Relaxed point defects in LaSi5 (C2/m)

Each is one defect in a periodic cell, named by the atoms that it adds and removes. Nearby atoms may have rearranged, and its site needn't be the most stable one. Unless it was free, the lattice is the bulk crystal's, which may come from another functional.

One La vacancy (La7Si40), relaxed in r2SCAN:
47
Lattice="-7.5054 5.8789 -0.0702 4.921 1.9596 8.6124 10.0898 1.9596 -8.4721" pbc="T T T"
Si 7.11 1.966 -6.007
Si 7.136 5.836 -5.962
Si 0.891 5.955 -5.602
Si 8.385 3.862 -5.541
Si 5.117 1.977 -4.797
Si 5.112 5.912 -4.803
Si 5.065 3.942 -3.438
Si 1.656 5.879 -3.405
Si 5.022 7.833 -3.429
Si 9.169 3.915 -3.348
Si 2.811 3.921 -2.711
Si 2.796 7.835 -2.682
La -0.427 3.913 -2.052
La 7.084 1.959 -1.996
La 7.086 5.893 -1.998
Si -4.915 5.886 -0.399
Si 2.542 3.88 -0.331
Si 10.082 5.896 -0.269
Si 2.581 7.845 -0.308
Si 1.18 1.914 -0.065
Si 8.677 3.935 0.021
Si 1.175 5.865 -0.046
Si 8.718 7.873 0.014
Si -2.641 3.879 0.14
Si 4.8 1.945 0.182
Si 12.329 3.921 0.235
Si 4.908 5.948 0.209
Si -1.141 5.867 0.431
Si -1.096 1.9 0.493
Si 6.364 3.925 0.496
Si 6.435 7.912 0.574
La 0.578 3.84 2.363
La 8.076 5.957 2.44
La 0.576 7.84 2.363
Si 4.528 1.959 2.553
Si 4.586 5.926 2.568
Si -1.763 5.865 2.946
Si 5.746 3.925 3.021
Si 2.518 1.919 3.737
Si 2.567 5.867 3.74
Si 2.484 3.898 5.094
Si -0.91 5.879 5.122
Si 2.482 7.839 5.083
Si 6.585 3.914 5.203
Si 0.234 3.913 5.82
Si 0.242 7.836 5.837
La 4.48 1.951 6.527
